Relaxed structures: MnPt8

One point defect at a time was put into MnPt8: Pt vacancy (next to 2 Mn and 10 Pt); C interstitial. The perfect cell has 27 atoms. Its lattice was held, and the atoms relaxed.

A neutral Pt vacancy (next to 2 Mn and 10 Pt) in MnPt8 (I4/mmm), 27-atom cell, spin-polarized, relaxed in PBEsol:
{"group": "Fmm2", "cell": {"a": 11.681, "b": 11.692, "c": 11.692}, "sites": [["Mn", "4a", 0, 0, 0.9985], ["Mn", "8d", 0.1642, 0, 0.503], ["Pt", "4a", 0, 0, 0.338], ["Pt", "8c", 0, 0.158, 0.5047], ["Pt", "8c", 0, 0.1624, 0.8322], ["Pt", "8c", 0, 0.1667, 0.1645], ["Pt", "8d", 0.1627, 0, 0.8332], ["Pt", "8d", 0.1675, 0, 0.1633], ["Pt", "16e", 0.1632, 0.1611, 0.6649], ["Pt", "16e", 0.1661, 0.1639, 0.9997], ["Pt", "16e", 0.1665, 0.1649, 0.3352]]}

A neutral Pt vacancy (next to 2 Mn and 10 Pt) in MnPt8 (I4/mmm), 27-atom cell, spin-polarized, relaxed in r2SCAN:
{"group": "Fmm2", "cell": {"a": 11.775, "b": 11.782, "c": 11.782}, "sites": [["Mn", "4a", 0, 0, 0.9991], ["Mn", "8d", 0.1634, 0, 0.5035], ["Pt", "4a", 0, 0, 0.3383], ["Pt", "8c", 0, 0.1606, 0.5046], ["Pt", "8c", 0, 0.1623, 0.8315], ["Pt", "8c", 0, 0.1662, 0.1648], ["Pt", "8d", 0.1622, 0, 0.8317], ["Pt", "8d", 0.1681, 0, 0.164], ["Pt", "16e", 0.163, 0.1624, 0.665], ["Pt", "16e", 0.1664, 0.1639, 0.9995], ["Pt", "16e", 0.1665, 0.165, 0.3353]]}

A neutral C interstitial in MnPt8 (I4/mmm), 27-atom cell, spin-polarized, relaxed in PBEsol:
{"group": "Fmm2", "cell": {"a": 11.681, "b": 11.692, "c": 11.692}, "sites": [["C", "4a", 0, 0, 0.5044], ["Mn", "4a", 0, 0, 0.6789], ["Mn", "8d", 0.1668, 0, 0.1738], ["Pt", "4a", 0, 0, 0.0089], ["Pt", "4a", 0, 0, 0.3313], ["Pt", "8c", 0, 0.1619, 0.1725], ["Pt", "8c", 0, 0.1648, 0.8366], ["Pt", "8c", 0, 0.1723, 0.5083], ["Pt", "8d", 0.1665, 0, 0.835], ["Pt", "8d", 0.1732, 0, 0.5097], ["Pt", "16e", 0.1665, 0.1644, 0.008], ["Pt", "16e", 0.1674, 0.1639, 0.6735], ["Pt", "16e", 0.1675, 0.1661, 0.3364]]}

A neutral C interstitial in MnPt8 (I4/mmm), 27-atom cell, spin-polarized, relaxed in r2SCAN (doubtful):
{"group": "Fmm2", "cell": {"a": 11.775, "b": 11.782, "c": 11.782}, "sites": [["C", "4a", 0, 0, 0.4934], ["Mn", "4a", 0, 0, 0.6823], ["Mn", "8d", 0.1682, 0, 0.1732], ["Pt", "4a", 0, 0, 0.0095], ["Pt", "4a", 0, 0, 0.326], ["Pt", "8c", 0, 0.164, 0.172], ["Pt", "8c", 0, 0.1656, 0.8386], ["Pt", "8c", 0, 0.1705, 0.5087], ["Pt", "8d", 0.1667, 0, 0.8373], ["Pt", "8d", 0.1715, 0, 0.5095], ["Pt", "16e", 0.1667, 0.1648, 0.0085], ["Pt", "16e", 0.1671, 0.1639, 0.6742], ["Pt", "16e", 0.1677, 0.1666, 0.3365]]}
